Relaxed surfaces of CaNi4P3 (P4/mmm)

Miller indices refer to the conventional cell with roughly a = 3.8 Å, c = 7.3 Å. A slab's termination, or an adsorbate's site, needn't be the most stable one. Unless it was free, the lattice is the bulk crystal's, which may come from another functional.

A (102) slab (3 Ca, 12 Ni and 9 P atoms), relaxed in RPBE:
24
Lattice="3.8905 0 0 0 10.6799 0 0 0 22.2283" pbc="T T F"
Ni 1.945 1.447 7.948
P 1.945 9.937 7.881
Ca 0 7.811 8.213
Ni 0 4.648 8.356
P 0 2.399 8.568
Ni 0 0.095 8.824
P 1.945 5.635 8.789
Ni 1.945 3.4 9.434
Ni 1.945 9.5 10.107
P 1.945 7.254 10.549
Ni 0 1.967 10.804
Ca 0 5.011 11.114
P 0 10.351 11.114
Ni 0 8.055 11.424
P 1.945 2.768 11.68
Ni 1.945 0.522 12.121
Ni 1.945 6.622 12.795
P 1.945 4.387 13.44
Ni 0 9.927 13.404
P 0 7.623 13.66
Ni 0 5.374 13.872
Ca 0 2.211 14.016
P 1.945 0.085 14.347
Ni 1.945 8.575 14.28

A (102) slab with CO added as an adsorbate (1 C, 6 Ca, 24 Ni, 1 O and 18 P atoms), relaxed in RPBE with the first 26 atoms held:
50
Lattice="7.781 0 0 0 10.6799 0 0 0 22.2283" pbc="T T F"
P 1.945 9.937 6.631
P 5.836 9.937 6.631
Ni 1.945 1.447 6.698
Ni 5.836 1.447 6.698
Ca 0 7.811 6.963
Ca 3.89 7.811 6.963
Ni 0 4.648 7.106
Ni 3.89 4.648 7.106
P 0 2.399 7.318
P 3.89 2.399 7.318
P 1.945 5.635 7.539
P 5.836 5.635 7.539
Ni 0 0.095 7.574
Ni 3.89 0.095 7.574
Ni 1.945 3.4 8.184
Ni 5.836 3.4 8.184
Ni 1.945 9.5 8.857
Ni 5.836 9.5 8.857
P 1.945 7.254 9.299
P 5.836 7.254 9.299
Ni 0 1.967 9.554
Ni 3.89 1.967 9.554
Ca 0 5.011 9.864
Ca 3.89 5.011 9.864
P 0 10.351 9.864
P 3.89 10.351 9.864
Ni 0 8.054 10.178
Ni 3.89 8.062 10.163
P 1.947 2.78 10.421
P 5.834 2.78 10.421
Ni 1.946 0.535 10.866
Ni 5.835 0.535 10.866
Ni 1.9 6.603 11.538
Ni 5.881 6.603 11.538
P 1.942 4.388 12.137
P 5.839 4.388 12.137
Ni 0 9.94 12.147
Ni 3.89 9.938 12.147
P 0 7.618 12.424
P 3.89 7.619 12.396
Ni 3.89 5.385 12.587
Ca 0 2.233 12.793
Ca 3.89 2.227 12.763
Ni 0 5.358 12.974
Ni 1.947 8.585 12.984
Ni 5.833 8.585 12.984
P 1.946 0.093 13.091
P 5.835 0.093 13.091
C 0 5.301 14.759
O 0 5.237 15.919

A (102) slab (6 Ca, 24 Ni and 18 P atoms), relaxed in RPBE with the first 26 atoms held:
48
Lattice="7.781 0 0 0 10.6799 0 0 0 22.2283" pbc="T T F"
P 1.945 9.937 6.631
P 5.836 9.937 6.631
Ni 1.945 1.447 6.698
Ni 5.836 1.447 6.698
Ca 0 7.811 6.963
Ca 3.89 7.811 6.963
Ni 0 4.648 7.106
Ni 3.89 4.648 7.106
P 0 2.399 7.318
P 3.89 2.399 7.318
P 1.945 5.635 7.539
P 5.836 5.635 7.539
Ni 0 0.095 7.574
Ni 3.89 0.095 7.574
Ni 1.945 3.4 8.184
Ni 5.836 3.4 8.184
Ni 1.945 9.5 8.857
Ni 5.836 9.5 8.857
P 1.945 7.254 9.299
P 5.836 7.254 9.299
Ni 0 1.967 9.554
Ni 3.89 1.967 9.554
Ca 0 5.011 9.864
Ca 3.89 5.011 9.864
P 0 10.351 9.864
P 3.89 10.351 9.864
Ni 0 8.057 10.169
Ni 3.89 8.059 10.173
P 1.946 2.765 10.43
P 5.835 2.765 10.43
Ni 1.946 0.521 10.872
Ni 5.835 0.521 10.872
Ni 1.95 6.619 11.546
Ni 5.831 6.619 11.546
P 1.947 4.393 12.194
P 5.834 4.393 12.194
Ni 0 9.934 12.157
Ni 3.89 9.929 12.155
P 0 7.624 12.406
P 3.89 7.626 12.41
Ni 0 5.379 12.623
Ni 3.89 5.381 12.634
Ca 0 2.209 12.771
Ca 3.89 2.21 12.76
Ni 1.945 8.579 13.019
Ni 5.836 8.579 13.019
P 1.946 0.086 13.1
P 5.835 0.086 13.1
